Relaxed point defects in CdZnTeSe (R3m)

Each is one defect in a periodic cell, named by the atoms that it adds and removes. Nearby atoms may have rearranged, and its site needn't be the most stable one. Unless it was free, the lattice is the bulk crystal's, which may come from another functional.

Cd in place of one Te atom (Cd13Se12Te11Zn12, charge -2), relaxed in r2SCAN+rVV10:
48
Lattice="-8.6172 2.4876 -7.0251 -2.1543 -8.7065 -7.0251 -10.7715 1.2438 7.0251" pbc="T T T"
Cd -10.759 -6.206 -13.942
Zn -7.928 -6.961 -10.955
Zn -10.003 -3.394 -10.92
Te -12.631 -4.898 -9.844
Cd -9.044 -5.253 -9.332
Cd -17.215 -5.056 -7.138
Cd -12.885 -5.011 -7.056
Cd -10.753 -1.246 -7.012
Cd -8.681 -5.007 -6.765
Se -17.298 -2.528 -6.356
Se -15.063 -6.23 -6.106
Se -12.939 -2.502 -6.135
Se -10.783 1.243 -6.059
Se -6.414 -6.233 -6.031
Se -8.607 -2.435 -6.035
Se -10.868 -6.279 -5.9
Zn -18.379 -3.118 -4.243
Zn -13.087 -2.521 -3.674
Zn -4.338 -2.497 -3.736
Zn -15.183 1.11 -3.675
Zn -6.266 -6.299 -3.603
Zn -15.006 -6.175 -3.624
Zn -8.58 -2.284 -3.606
Zn -10.698 1.291 -3.59
Zn -10.728 -6.192 -3.489
Te -15.357 -3.661 -2.974
Te -17.309 -0.288 -2.975
Te -8.536 -7.556 -2.891
Te -10.804 -3.612 -2.886
Te -6.48 -3.748 -2.83
Te -2.168 -3.623 -2.808
Te -4.221 -0.059 -2.812
Te -12.916 -0.002 -2.815
Te -8.413 0.213 -2.822
Cd -15.159 -3.73 -0.198
Cd -17.266 -0.078 -0.199
Cd -10.835 -3.683 -0.11
Cd -6.439 -3.72 -0.024
Cd -12.934 -0.011 0.006
Cd -8.627 0.047 -0.035
Cd -4.307 0.027 0.009
Se -13.002 -4.898 0.8
Se -15.113 -1.267 0.847
Se -17.204 2.383 0.782
Se -6.479 -1.25 0.889
Se -10.769 -1.231 0.919
Zn -10.693 -1.214 3.403
Te -10.736 1.256 4.322

Cd in place of one Te atom (Cd13Se12Te11Zn12, charge -4), relaxed in r2SCAN+rVV10:
48
Lattice="-8.6172 2.4876 -7.0251 -2.1543 -8.7065 -7.0251 -10.7715 1.2438 7.0251" pbc="T T T"
Zn -10.335 -4.468 -10.86
Zn -9.145 -6.844 -10.795
Te -12.892 -5.018 -9.787
Cd -8.184 -4.856 -9.563
Cd -10.638 -1.283 -7.176
Cd -8.681 -5.123 -7.048
Cd -17.332 -4.974 -6.977
Cd -12.931 -5.002 -6.998
Se -17.132 -2.405 -6.354
Se -12.844 -2.473 -6.166
Se -15.141 -6.214 -6.122
Se -8.583 -2.521 -6.054
Se -10.829 1.191 -6.14
Se -10.875 -6.285 -5.957
Se -6.389 -6.221 -5.977
Zn -17.346 -2.415 -3.912
Zn -12.85 -2.527 -3.713
Zn -10.832 1.224 -3.666
Zn -15.06 1.379 -3.707
Zn -15.278 -6.159 -3.647
Zn -6.352 -6.164 -3.568
Zn -8.536 -2.496 -3.649
Zn -10.935 -6.329 -3.547
Zn -3.938 -2.28 -3.51
Te -2.073 -4.147 -2.918
Te -15.052 -3.639 -2.937
Te -6.283 -3.623 -2.862
Te -17.157 0.086 -2.914
Te -4.631 0.269 -2.907
Te -8.615 -7.365 -2.78
Te -10.725 -3.786 -2.824
Te -12.978 -0.016 -2.835
Te -8.7 -0.041 -2.78
Cd -15.139 -3.68 -0.098
Cd -6.326 -3.637 -0.081
Cd -17.221 -0.086 -0.071
Cd -0.047 -0.04 -0.051
Cd -4.249 0.12 -0.145
Cd -10.823 -3.786 -0.006
Cd -12.961 -0.006 -0.01
Cd -8.646 0.008 0.016
Se -13.007 -5.007 0.799
Se -17.311 2.411 0.832
Se -10.809 -1.285 0.892
Se -6.407 -1.16 0.869
Se -15.058 -1.238 0.975
Zn -10.856 -1.395 3.367
Te -11 1.138 4.187

Cd in place of one Te atom (Cd13Se12Te11Zn12, charge +3, atomic moments summing to 0.5 μB), relaxed in r2SCAN+rVV10:
48
Lattice="-8.6172 2.4876 -7.0251 -2.1543 -8.7065 -7.0251 -10.7715 1.2438 7.0251" pbc="T T T"
Zn -11.217 -3.482 -10.861
Te -12.929 -5.039 -9.806
Cd -17.1 -5.017 -7.141
Cd -12.913 -4.943 -6.996
Cd -10.845 -1.281 -6.995
Cd -8.574 -4.948 -6.421
Se -17.279 -2.511 -6.156
Se -6.381 -6.26 -6.121
Se -15.045 -6.231 -6.136
Se -10.782 -6.226 -6.139
Se -12.98 -2.497 -6.094
Se -8.612 -2.392 -6.12
Se -10.83 1.213 -6.144
Cd -19.354 -3.71 -4.567
Zn -16.866 -2.277 -3.776
Zn -6.465 0.727 -3.833
Zn -15.073 -6.242 -3.727
Zn -10.789 -6.228 -3.69
Zn -6.436 -6.248 -3.665
Zn -12.919 -2.465 -3.666
Zn -8.625 -2.447 -3.665
Zn -15.062 1.236 -3.668
Zn -10.827 1.22 -3.736
Zn -4.319 -2.497 -3.624
Te -8.627 -7.468 -2.872
Te -10.775 -3.736 -2.871
Te -15.055 -3.788 -2.788
Te -6.486 -3.747 -2.839
Te -2.132 -3.707 -2.779
Te -17.273 0.05 -2.792
Te -12.939 -0.006 -2.802
Te -8.678 0.034 -2.787
Te -4.272 0.002 -2.776
Cd -6.409 -3.701 -0.063
Cd -10.743 -3.59 -0.115
Cd -0.13 -0.076 -0.092
Cd -15.099 -3.645 -0.001
Cd -17.168 -0.056 -0.003
Cd -12.91 0.011 -0.021
Cd -8.584 -0.005 0.024
Cd -4.381 -0.042 0.031
Se -12.845 -5.014 0.858
Se -6.501 -1.286 0.929
Se -10.767 -1.204 0.889
Se -17.227 2.578 0.861
Se -15.039 -1.219 0.962
Zn -10.792 -1.22 3.298
Te -10.777 1.244 4.18

Cd in place of one Te atom (Cd13Se12Te11Zn12, charge -3, atomic moments summing to 0.5 μB), relaxed in r2SCAN+rVV10:
48
Lattice="-8.6172 2.4876 -7.0251 -2.1543 -8.7065 -7.0251 -10.7715 1.2438 7.0251" pbc="T T T"
Zn -10.293 -4.42 -11.025
Zn -9.182 -6.899 -10.727
Te -12.781 -5.022 -9.791
Cd -8.262 -4.831 -9.576
Cd -10.665 -1.306 -7.169
Cd -8.522 -5.222 -7.026
Cd -17.315 -4.972 -6.971
Cd -12.899 -5.013 -6.999
Cd -6.483 -1.288 -7.041
Se -12.872 -2.488 -6.159
Se -17.174 -2.421 -6.239
Se -15.118 -6.207 -6.125
Se -8.593 -2.584 -6.106
Se -10.804 1.165 -6.14
Se -10.805 -6.278 -6.005
Se -6.315 -6.304 -5.941
Zn -17.394 -2.229 -3.79
Zn -12.906 -2.52 -3.707
Zn -8.577 -2.531 -3.699
Zn -10.829 1.225 -3.667
Zn -15.039 1.393 -3.714
Zn -10.868 -6.297 -3.594
Zn -15.256 -6.155 -3.649
Zn -4.072 -2.345 -3.57
Zn -6.283 -6.2 -3.527
Te -2.121 -4.04 -2.935
Te -15.144 -3.614 -2.925
Te -4.57 0.186 -2.898
Te -8.574 -7.357 -2.768
Te -10.761 -3.773 -2.835
Te -6.343 -3.66 -2.842
Te -8.724 -0.088 -2.791
Te -12.983 -0.011 -2.831
Te -17.179 0.214 -2.844
Cd -15.163 -3.678 -0.105
Cd -6.383 -3.682 -0.05
Cd -0.038 -0.066 -0.075
Cd -4.245 0.047 -0.134
Cd -10.789 -3.768 -0.025
Cd -12.959 0.004 -0.01
Cd -8.644 -0.001 0.01
Se -12.998 -5.001 0.704
Se -10.811 -1.275 0.889
Se -15.078 -1.236 0.942
Se -6.422 -1.189 0.871
Se -17.303 2.446 0.888
Zn -10.881 -1.321 3.357
Te -10.944 1.203 4.164

Zn in place of one Se atom (Cd12Se11Te12Zn13, charge +4), relaxed in r2SCAN+rVV10:
48
Lattice="-8.6172 2.4876 -7.0251 -2.1543 -8.7065 -7.0251 -10.7715 1.2438 7.0251" pbc="T T T"
Zn -10.772 -3.528 -10.754
Te -12.992 -4.917 -9.861
Te -8.562 -4.947 -9.921
Zn -10.773 -6.223 -9.691
Cd -8.1 -4.674 -7.209
Cd -13.434 -4.687 -7.122
Cd -4.272 -4.96 -6.951
Cd -10.8 -1.202 -7.012
Cd -8.649 2.47 -7.002
Cd -17.228 -5.015 -6.934
Cd -15.049 -1.226 -6.929
Cd -6.431 -1.217 -6.949
Se -17.237 -2.486 -6.175
Se -6.436 -6.266 -6.101
Se -8.647 -2.437 -6.104
Se -10.772 1.246 -6.073
Se -15.099 -6.285 -6.042
Se -12.893 -2.45 -6.029
Zn -16.96 -2.325 -3.822
Zn -6.697 -6.048 -3.736
Zn -8.581 -2.787 -3.742
Zn -4.273 -2.472 -3.697
Zn -6.288 1.138 -3.733
Zn -10.922 1.155 -3.69
Zn -15.071 -6.178 -3.618
Zn -12.978 -2.508 -3.603
Zn -15.124 1.204 -3.608
Zn -10.776 -6.226 -2.991
Te -2.148 -3.66 -2.758
Te -8.6 -0.095 -2.833
Te -12.978 -0.031 -2.752
Te -4.244 -0.032 -2.76
Te -8.583 -7.511 -2.748
Te -15.1 -3.742 -2.737
Te -10.793 -3.685 -2.748
Te -6.395 -3.699 -2.724
Te -17.253 -0.008 -2.732
Cd -8.623 -0.586 -0.092
Cd -12.969 -0.024 0.015
Cd -4.285 -0.037 0.01
Cd -10.807 -3.704 0.09
Se -12.93 -5.007 0.917
Se -15.095 -1.253 0.932
Se -17.264 2.502 0.914
Se -10.841 -1.227 0.984
Se -6.409 -1.233 0.992
Zn -10.731 -1.259 3.41
Te -10.808 1.221 4.248

Zn in place of one Se atom (Cd12Se11Te12Zn13, charge -2), relaxed in r2SCAN+rVV10:
48
Lattice="-8.6172 2.4876 -7.0251 -2.1543 -8.7065 -7.0251 -10.7715 1.2438 7.0251" pbc="T T T"
Zn -10.844 -3.828 -10.704
Te -8.525 -4.922 -10.043
Te -12.937 -4.992 -9.617
Cd -17.267 -4.942 -7.265
Cd -8.432 -4.85 -7.199
Cd -10.728 -1.233 -7.016
Cd -8.627 2.482 -6.998
Zn -10.468 -6.072 -6.652
Cd -12.762 -4.979 -6.38
Se -17.204 -2.47 -6.293
Se -15.193 -6.172 -6.175
Se -6.331 -6.183 -6.145
Se -8.524 -2.375 -6.144
Se -12.942 -2.349 -6.13
Se -10.764 1.253 -6.063
Zn -11.396 -6.587 -4.485
Zn -17.169 -2.447 -3.862
Zn -6.435 -6.315 -3.679
Zn -15.212 -6.236 -3.739
Zn -12.838 -2.451 -3.69
Zn -4.332 -2.499 -3.71
Zn -8.687 -2.413 -3.678
Zn -6.576 1.23 -3.685
Zn -15 1.298 -3.697
Zn -10.703 1.281 -3.596
Te -8.793 -7.369 -3.037
Te -10.775 -3.933 -3.034
Te -6.5 -3.752 -2.924
Te -15.061 -3.722 -2.895
Te -17.214 0.016 -2.893
Te -2.219 -3.811 -2.816
Te -12.897 0.014 -2.771
Te -4.404 -0.012 -2.817
Te -8.634 0.001 -2.592
Cd -10.762 -3.782 -0.238
Cd -6.437 -3.725 -0.152
Cd -14.992 -3.716 -0.073
Cd -17.174 0.074 -0.075
Cd -12.873 0.037 0.035
Cd -4.282 0.045 0.01
Cd -8.549 0.112 0.65
Se -12.886 -4.975 0.876
Se -10.803 -1.372 0.852
Se -6.345 -1.337 0.889
Se -15.06 -1.23 0.864
Se -17.21 2.526 0.871
Zn -10.854 -1.358 3.29
Te -10.975 1.122 4.23

Zn in place of one Se atom (Cd12Se11Te12Zn13, charge -4), relaxed in r2SCAN+rVV10:
48
Lattice="-8.6172 2.4876 -7.0251 -2.1543 -8.7065 -7.0251 -10.7715 1.2438 7.0251" pbc="T T T"
Zn -10.761 -3.846 -10.667
Te -8.513 -4.921 -9.784
Te -12.981 -4.946 -9.744
Zn -10.721 -6.214 -7.719
Cd -17.242 -4.938 -7.182
Cd -10.813 -1.285 -6.98
Cd -8.781 -5.053 -6.497
Cd -12.744 -5.297 -6.388
Se -6.341 -6.191 -6.228
Se -12.945 -2.568 -6.154
Se -17.167 -2.452 -6.222
Se -8.539 -2.38 -6.225
Se -15.253 -6.251 -6.066
Se -10.824 1.22 -6.084
Zn -10.64 -6.156 -5.018
Zn -6.442 -6.305 -3.781
Zn -17.218 -2.479 -3.789
Zn -8.679 -2.426 -3.778
Zn -12.818 -2.489 -3.713
Zn -4.338 -2.499 -3.677
Zn -15.026 1.339 -3.715
Zn -15.075 -6.302 -3.619
Zn -10.695 1.287 -3.614
Zn -6.551 1.302 -3.645
Te -8.719 -7.364 -2.928
Te -10.737 -3.869 -2.928
Te -6.496 -3.752 -2.876
Te -15.041 -3.73 -2.863
Te -17.215 0.034 -2.867
Te -2.202 -3.782 -2.788
Te -12.917 0.004 -2.81
Te -4.367 -0.008 -2.788
Te -8.62 -0.059 -2.716
Cd -10.738 -3.76 -0.157
Cd -0.087 -0.049 -0.085
Cd -14.944 -3.744 -0.039
Cd -6.353 -3.676 -0.042
Cd -12.913 0.011 0.014
Cd -4.37 -0.001 0.046
Cd -17.177 0.121 -0.044
Cd -8.808 0.298 0.664
Se -12.852 -5.035 0.915
Se -15.096 -1.252 0.887
Se -6.536 -1.232 0.869
Se -17.251 2.577 0.911
Se -10.898 -1.384 0.961
Zn -10.851 -1.202 3.41
Te -10.683 1.292 4.174

Zn in place of one Se atom (Cd12Se11Te12Zn13, charge -1, atomic moments summing to 0.5 μB), relaxed in r2SCAN+rVV10:
48
Lattice="-8.6172 2.4876 -7.0251 -2.1543 -8.7065 -7.0251 -10.7715 1.2438 7.0251" pbc="T T T"
Zn -10.869 -3.782 -10.651
Te -8.599 -4.968 -9.954
Te -12.92 -5.003 -9.529
Cd -17.287 -4.94 -7.333
Cd -8.478 -5.148 -7.137
Cd -15.026 -1.351 -7.117
Cd -2.175 -8.693 -7.006
Cd -10.715 -1.246 -7.023
Cd -12.631 -5.139 -6.305
Se -15.156 -6.127 -6.224
Se -8.573 -2.584 -6.249
Se -17.225 -2.524 -6.235
Zn -10.361 -6.482 -6.105
Se -6.258 -6.266 -6.119
Se -12.877 -2.488 -6.14
Se -10.767 1.24 -6.094
Zn -11.368 -5.899 -3.941
Zn -15.22 -6.208 -3.782
Zn -17.226 -2.478 -3.789
Zn -8.614 -2.531 -3.817
Zn -15.123 1.342 -3.772
Zn -6.509 1.256 -3.8
Zn -6.415 -6.318 -3.664
Zn -4.317 -2.501 -3.716
Zn -12.936 -2.352 -3.712
Zn -10.783 1.332 -3.638
Te -8.873 -7.289 -3.156
Te -8.633 -0.051 -2.952
Te -6.473 -3.776 -2.892
Te -15.079 -3.713 -2.883
Te -17.248 0.014 -2.897
Te -4.398 -0.002 -2.856
Te -2.168 -3.744 -2.834
Te -10.812 -3.615 -2.779
Te -12.984 0.108 -2.812
Cd -14.982 -3.702 -0.068
Cd -17.235 -0.013 -0.073
Cd -8.448 -0.047 -0.127
Cd -10.769 -3.688 0.041
Cd -4.288 -0.015 -0.032
Cd -12.903 0.065 0.004
Se -6.37 -1.393 0.827
Se -10.738 -1.19 0.843
Se -17.208 2.491 0.774
Se -12.905 -4.976 0.935
Se -15.064 -1.224 0.86
Zn -10.8 -1.239 3.274
Te -10.947 1.229 4.236

Zn in place of one Se atom (Cd12Se11Te12Zn13, charge -3, atomic moments summing to 0.6 μB), relaxed in r2SCAN+rVV10:
48
Lattice="-8.6172 2.4876 -7.0251 -2.1543 -8.7065 -7.0251 -10.7715 1.2438 7.0251" pbc="T T T"
Zn -10.754 -3.832 -10.692
Te -8.512 -4.921 -9.809
Te -12.907 -4.978 -9.671
Zn -10.73 -6.239 -7.49
Cd -17.302 -4.936 -7.225
Cd -10.789 -1.286 -6.985
Cd -8.685 -5.002 -6.67
Cd -12.797 -5.209 -6.322
Se -17.205 -2.478 -6.219
Se -15.281 -6.224 -6.117
Se -6.322 -6.196 -6.146
Se -12.958 -2.504 -6.145
Se -8.536 -2.366 -6.138
Se -10.814 1.228 -6.106
Zn -10.626 -6.151 -5.012
Zn -17.205 -2.469 -3.776
Zn -15.108 -6.293 -3.667
Zn -6.404 -6.3 -3.689
Zn -12.836 -2.468 -3.708
Zn -4.325 -2.495 -3.676
Zn -8.662 -2.395 -3.679
Zn -15.015 1.307 -3.712
Zn -6.54 1.3 -3.67
Zn -10.7 1.294 -3.649
Te -8.728 -7.362 -3.003
Te -10.739 -3.88 -2.996
Te -15.044 -3.734 -2.868
Te -6.485 -3.744 -2.861
Te -17.224 0.037 -2.873
Te -2.197 -3.791 -2.79
Te -12.896 0.014 -2.801
Te -4.372 -0.002 -2.795
Te -8.62 0.026 -2.651
Cd -10.765 -3.819 -0.197
Cd -14.963 -3.731 -0.044
Cd -6.409 -3.708 -0.046
Cd -12.907 0.02 0.015
Cd -4.363 0.021 0.036
Cd -17.18 0.096 -0.049
Cd -8.774 0.194 0.733
Se -12.877 -5.051 0.891
Se -10.901 -1.426 0.912
Se -6.49 -1.273 0.877
Se -15.088 -1.246 0.89
Se -17.274 2.563 0.888
Zn -10.864 -1.227 3.362
Te -10.715 1.278 4.112
Cd -10.862 1.191 6.887

Zn in place of one Te atom (Cd12Se12Te11Zn13, charge +2), relaxed in r2SCAN+rVV10:
48
Lattice="-8.6172 2.4876 -7.0251 -2.1543 -8.7065 -7.0251 -10.7715 1.2438 7.0251" pbc="T T T"
Zn -11.036 -3.574 -10.792
Te -12.922 -5.016 -9.819
Zn -8.611 -3.937 -9.581
Cd -17.174 -4.991 -7.047
Cd -12.923 -4.955 -7.002
Cd -10.833 -1.247 -6.984
Cd -8.595 -4.943 -6.789
Se -10.764 -6.219 -6.161
Se -6.435 -6.236 -6.163
Se -10.801 1.249 -6.159
Se -15.059 -6.232 -6.142
Se -17.295 -2.519 -6.112
Se -12.971 -2.491 -6.115
Se -8.616 -2.425 -6.141
Zn -6.46 0.699 -3.872
Zn -16.946 -2.315 -3.767
Zn -15.057 -6.228 -3.728
Zn -10.751 -6.223 -3.702
Zn -6.447 -6.232 -3.703
Zn -12.926 -2.487 -3.683
Zn -8.637 -2.501 -3.671
Zn -4.338 -2.496 -3.685
Zn -10.81 1.239 -3.746
Zn -15.035 1.256 -3.704
Te -8.608 -7.475 -2.829
Te -15.083 -3.773 -2.775
Te -6.479 -3.751 -2.828
Te -10.786 -3.746 -2.83
Te -2.143 -3.689 -2.782
Te -12.928 -0.011 -2.813
Te -8.674 0.009 -2.806
Te -4.264 -0.011 -2.79
Te -17.262 0.059 -2.798
Cd -6.504 -3.767 -0.019
Cd -15.028 -3.73 0.037
Cd -10.76 -3.676 -0.032
Cd -17.183 0.018 0.01
Cd -12.926 0 -0.015
Cd -8.599 -0.01 0.017
Cd -4.369 -0.032 0.022
Cd -0.042 -0.019 -0.022
Se -12.861 -5.005 0.909
Se -15.066 -1.251 0.911
Se -6.492 -1.291 0.898
Se -10.775 -1.222 0.884
Se -17.23 2.537 0.868
Zn -10.791 -1.188 3.3
Te -10.76 1.265 4.205

Zn in place of one Te atom (Cd12Se12Te11Zn13, charge -2), loosely relaxed in r2SCAN+rVV10:
48
Lattice="-8.6172 2.4876 -7.0251 -2.1543 -8.7065 -7.0251 -10.7715 1.2438 7.0251" pbc="T T T"
Cd -10.733 -6.188 -13.944
Zn -8.044 -6.995 -10.819
Zn -10.036 -3.485 -10.77
Te -12.647 -4.892 -9.854
Zn -8.873 -5.188 -9.438
Cd -17.229 -5.073 -7.133
Cd -12.891 -5.001 -7.067
Cd -8.73 -5.01 -6.986
Cd -10.753 -1.232 -7.006
Se -17.315 -2.537 -6.354
Se -15.063 -6.225 -6.108
Se -6.467 -6.213 -6.071
Se -12.947 -2.494 -6.137
Se -8.624 -2.474 -6.061
Se -10.771 1.258 -6.07
Se -10.852 -6.262 -5.945
Zn -18.297 -3.058 -4.182
Zn -13.092 -2.518 -3.678
Zn -4.326 -2.511 -3.739
Zn -15.178 1.11 -3.683
Zn -6.277 -6.285 -3.648
Zn -15.009 -6.177 -3.624
Zn -8.585 -2.303 -3.632
Zn -10.688 1.294 -3.606
Zn -10.712 -6.192 -3.528
Te -8.533 -7.558 -2.892
Te -15.363 -3.667 -2.945
Te -10.812 -3.62 -2.885
Te -17.314 -0.272 -2.947
Te -6.482 -3.747 -2.837
Te -2.159 -3.629 -2.799
Te -4.214 -0.07 -2.81
Te -12.911 0 -2.816
Te -8.414 0.193 -2.832
Cd -15.143 -3.758 -0.156
Cd -17.282 -0.062 -0.157
Cd -10.858 -3.684 -0.102
Cd -6.46 -3.73 -0.03
Cd -12.933 -0.008 0.009
Cd -8.622 0.049 -0.042
Cd -4.304 0.033 0.009
Se -15.112 -1.27 0.844
Se -17.202 2.397 0.849
Se -12.982 -4.904 0.879
Se -6.48 -1.258 0.884
Se -10.764 -1.228 0.916
Zn -10.7 -1.21 3.401
Te -10.723 1.267 4.313

Zn in place of one Te atom (Cd12Se12Te11Zn13, charge -4), relaxed in r2SCAN+rVV10:
48
Lattice="-8.6172 2.4876 -7.0251 -2.1543 -8.7065 -7.0251 -10.7715 1.2438 7.0251" pbc="T T T"
Zn -10.405 -4.397 -10.769
Zn -8.972 -6.701 -10.661
Te -12.949 -4.999 -9.804
Zn -8.349 -4.646 -9.655
Cd -8.7 -5.043 -7.265
Cd -10.632 -1.261 -7.135
Cd -17.323 -4.969 -6.989
Cd -12.921 -4.989 -7.007
Se -17.137 -2.422 -6.284
Se -15.126 -6.207 -6.118
Se -12.85 -2.464 -6.148
Se -10.82 1.22 -6.128
Se -10.834 -6.246 -5.998
Se -6.462 -6.172 -6.036
Se -8.576 -2.503 -6.031
Zn -17.376 -2.536 -3.82
Zn -12.863 -2.524 -3.693
Zn -10.813 1.228 -3.65
Zn -15.073 1.359 -3.692
Zn -10.919 -6.291 -3.585
Zn -15.251 -6.179 -3.639
Zn -6.407 -6.144 -3.624
Zn -8.544 -2.44 -3.622
Zn -3.965 -2.285 -3.497
Te -2.087 -4.099 -2.886
Te -15.054 -3.663 -2.897
Te -17.147 0.037 -2.884
Te -4.598 0.253 -2.885
Te -8.631 -7.37 -2.791
Te -10.727 -3.762 -2.796
Te -6.306 -3.625 -2.845
Te -12.966 -0.015 -2.818
Te -8.645 0.031 -2.779
Cd -15.137 -3.674 -0.06
Cd -6.352 -3.649 -0.061
Cd -4.254 0.13 -0.117
Cd -10.814 -3.797 0.032
Cd -17.233 -0.019 -0.041
Cd -12.953 -0.006 0.01
Cd -8.651 0.024 0.015
Cd -0.019 -0.021 -0.029
Se -13.014 -4.994 0.84
Se -10.799 -1.283 0.914
Se -6.416 -1.162 0.88
Se -17.292 2.461 0.904
Se -15.07 -1.219 0.984
Zn -10.821 -1.403 3.395
Te -10.956 1.143 4.195

Zn in place of one Te atom (Cd12Se12Te11Zn13, charge -3, atomic moments summing to 0.5 μB), relaxed in r2SCAN+rVV10:
48
Lattice="-8.6172 2.4876 -7.0251 -2.1543 -8.7065 -7.0251 -10.7715 1.2438 7.0251" pbc="T T T"
Zn -10.316 -4.357 -10.959
Zn -9.132 -6.81 -10.545
Te -12.831 -4.999 -9.81
Zn -8.361 -4.734 -9.682
Cd -8.504 -5.26 -7.277
Cd -10.649 -1.315 -7.138
Cd -12.892 -5.001 -7.009
Cd -6.494 -1.208 -6.983
Cd -17.319 -4.937 -6.943
Se -17.183 -2.4 -6.166
Se -15.113 -6.181 -6.109
Se -8.57 -2.62 -6.144
Se -12.88 -2.476 -6.148
Se -10.773 1.167 -6.131
Se -6.359 -6.273 -5.984
Se -10.766 -6.24 -6.043
Zn -12.928 -2.516 -3.693
Zn -8.576 -2.507 -3.739
Zn -17.463 -2.273 -3.686
Zn -10.823 1.235 -3.659
Zn -15.051 1.39 -3.688
Zn -10.846 -6.265 -3.626
Zn -6.333 -6.181 -3.563
Zn -15.244 -6.136 -3.627
Zn -4.097 -2.344 -3.56
Te -2.13 -3.997 -2.91
Te -15.157 -3.605 -2.881
Te -4.539 0.177 -2.862
Te -10.757 -3.744 -2.833
Te -6.367 -3.654 -2.829
Te -8.703 -0.06 -2.79
Te -12.978 -0.003 -2.816
Te -17.187 0.206 -2.801
Te -8.589 -7.35 -2.75
Cd -15.148 -3.664 -0.067
Cd -4.22 0.038 -0.1
Cd -10.777 -3.758 -0.016
Cd -6.404 -3.674 -0.03
Cd -12.957 0.027 0.01
Cd -8.649 0.014 0.021
Se -12.987 -4.986 0.741
Se -10.81 -1.262 0.905
Se -6.423 -1.175 0.892
Se -15.084 -1.209 0.956
Se -17.289 2.505 0.99
Zn -10.869 -1.302 3.376
Te -10.914 1.231 4.173
Cd -10.772 1.194 6.967

One interstitial Zn atom (Cd24Se24Te24Zn25, charge +2), relaxed in r2SCAN+rVV10:
97
Lattice="12.9258 7.4627 0 12.9258 -7.4627 0 -4.3086 4.9752 -14.0502" pbc="T T T"
Cd 2.153 1.24 -14.034
Cd 6.473 1.244 -14.047
Cd 10.765 1.256 -14.024
Cd -4.301 4.972 -14.04
Cd 0.002 4.958 -14.027
Cd 4.312 4.956 -14.027
Cd 8.627 4.984 -14.039
Cd 12.918 5.001 -14.026
Cd 17.269 4.99 -14.032
Cd 6.498 8.736 -14.016
Cd 10.789 8.716 -14.046
Cd 15.083 1.258 -13.761
Se 6.478 3.733 -13.15
Se 4.315 0.01 -13.149
Se 8.621 -0.005 -13.149
Se 12.902 -0.018 -13.118
Se -2.153 3.732 -13.139
Se 2.156 3.729 -13.143
Se 10.781 3.741 -13.143
Se 19.401 3.747 -13.116
Se 15.09 3.785 -13.126
Se 4.35 7.454 -13.139
Se 8.64 7.47 -13.147
Se 12.929 7.476 -13.125
Zn 4.286 -0.001 -10.724
Zn 8.64 -0.023 -10.724
Zn 12.923 0.004 -10.672
Zn -2.15 3.738 -10.712
Zn 2.135 3.721 -10.718
Zn 6.482 3.745 -10.726
Zn 10.796 3.738 -10.718
Zn 19.396 3.747 -10.683
Zn 15.078 3.761 -10.682
Zn 4.314 7.492 -10.698
Zn 8.634 7.492 -10.723
Zn 12.925 7.48 -10.694
Te 4.318 2.499 -9.889
Te 8.633 2.483 -9.892
Te 6.478 6.234 -9.882
Te 6.461 -1.211 -9.846
Te 10.781 -1.247 -9.823
Te -0.004 2.494 -9.828
Te 12.937 2.494 -9.83
Te 17.237 2.51 -9.831
Te 2.176 6.212 -9.848
Te 10.764 6.219 -9.847
Te 15.074 6.238 -9.823
Te 8.625 9.966 -9.833
Cd 6.466 -1.329 -7.069
Cd 15.007 -1.193 -7.066
Cd 4.141 2.387 -7.138
Cd 8.793 2.39 -7.142
Cd 10.855 6.265 -7.068
Cd 6.471 6.422 -7.131
Cd 10.821 -1.27 -7.025
Cd -0.047 2.464 -7.029
Cd 12.98 2.465 -7.03
Cd 21.55 2.548 -7.035
Cd 17.238 2.55 -7.03
Cd 15.036 6.193 -7.025
Se 12.963 -2.519 -6.098
Se 8.635 -2.44 -6.096
Se 2.083 1.206 -6.084
Se 10.85 1.207 -6.088
Se 15.132 1.242 -6.098
Se 6.468 1.341 -6.097
Se 19.393 1.336 -6.087
Se 4.395 4.933 -6.101
Se 8.539 4.926 -6.095
Se 12.899 4.941 -6.096
Se 17.224 5.026 -6.097
Se 10.727 8.699 -6.101
Zn 6.465 3.732 -5.386
Zn 8.626 -2.493 -3.657
Zn 12.927 -2.473 -3.659
Zn 10.802 1.246 -3.65
Zn 15.073 1.264 -3.658
Zn 23.711 1.257 -3.664
Zn 12.946 4.986 -3.657
Zn 17.248 4.972 -3.658
Zn 17.169 -2.438 -3.582
Zn 2.142 1.231 -3.647
Zn 6.475 1.166 -3.575
Zn 19.384 1.274 -3.649
Zn 8.695 5.018 -3.574
Te 10.783 -3.725 -2.808
Te 15.066 -3.743 -2.786
Te 4.294 -0.007 -2.786
Te 8.656 -0.007 -2.786
Te 12.943 0.003 -2.793
Te 17.237 0.036 -2.787
Te 21.545 0.036 -2.792
Te 10.807 3.723 -2.778
Te 15.093 3.742 -2.806
Te 19.398 3.749 -2.791
Te 12.92 7.461 -2.795
Te 6.469 3.735 -2.699
